Relaxed point defects in Pt2AgSeS2 (C2/m)

Each is one defect in a periodic cell, named by the atoms that it adds and removes. Nearby atoms may have rearranged, and its site needn't be the most stable one. Unless it was free, the lattice is the bulk crystal's, which may come from another functional.

One Ag vacancy (Ag11Pt24S24Se12), relaxed in r2SCAN+rVV10:
71
Lattice="0.0506 0 -10.2688 6.2612 10.627 -0.0006 12.6237 0 -20.5387" pbc="T T T"
Ag 14.684 3.544 -27.569
Se 14.796 7.074 -27.028
S 11.549 1.833 -26.817
S 17.81 8.794 -26.818
Pt 12.655 3.535 -25.674
Pt 15.782 8.855 -25.673
S 13.764 5.221 -24.505
Se 10.493 0 -24.291
Ag 10.621 3.54 -23.78
Ag 8.375 0 -22.427
Ag 14.648 3.548 -22.431
Se 14.762 7.087 -21.901
S 11.517 1.839 -21.68
S 11.512 5.259 -21.669
S 17.778 8.788 -21.68
Pt 12.617 0 -20.553
Pt 9.487 1.772 -20.534
Pt 12.614 3.545 -20.536
Pt 15.745 5.314 -20.527
Pt 12.613 7.091 -20.535
Pt 15.748 8.855 -20.534
S 7.45 1.705 -19.404
S 13.711 5.255 -19.393
S 13.711 8.922 -19.404
Se 10.476 0 -19.17
Se 10.463 7.106 -19.178
Ag 10.585 3.541 -18.64
Ag 8.37 0 -17.302
Se 8.485 3.553 -16.759
S 5.281 1.758 -16.536
S 11.51 5.259 -16.525
S 11.542 8.869 -16.537
Pt 6.335 0 -15.43
Pt 9.47 1.772 -15.404
Pt 6.343 3.541 -15.371
Pt 9.476 5.324 -15.394
Pt 12.604 7.086 -15.371
Pt 9.488 8.869 -15.444
S 7.44 1.703 -14.263
S 13.701 8.924 -14.264
S 7.452 5.406 -14.236
Se 10.451 7.104 -14.033
Ag 4.315 0 -13.528
Ag 8.337 7.079 -12.162
Se 2.188 0 -11.653
Se 8.45 3.54 -11.631
S 5.203 1.704 -11.401
S 5.2 5.368 -11.4
S 11.464 8.923 -11.401
Pt 6.299 0 -10.27
Pt 3.167 1.769 -10.294
Pt 6.301 3.536 -10.265
Pt 9.433 5.313 -10.258
Pt 6.302 7.082 -10.267
Pt 9.428 8.858 -10.295
S 1.146 1.825 -9.149
S 7.399 5.372 -9.123
S 7.407 8.802 -9.15
Se 4.151 3.521 -8.909
Ag 4.273 7.086 -8.371
Ag 8.321 7.083 -7.031
Se 2.135 0 -6.522
S 5.198 5.368 -6.256
Pt 3.176 1.758 -5.175
Pt 0.038 0 -5.146
Pt 3.164 5.303 -5.124
Pt 6.292 7.092 -5.136
S 1.14 1.819 -4.02
S 7.401 8.808 -4.021
Se 4.139 3.523 -3.764
Ag 4.258 7.087 -3.242
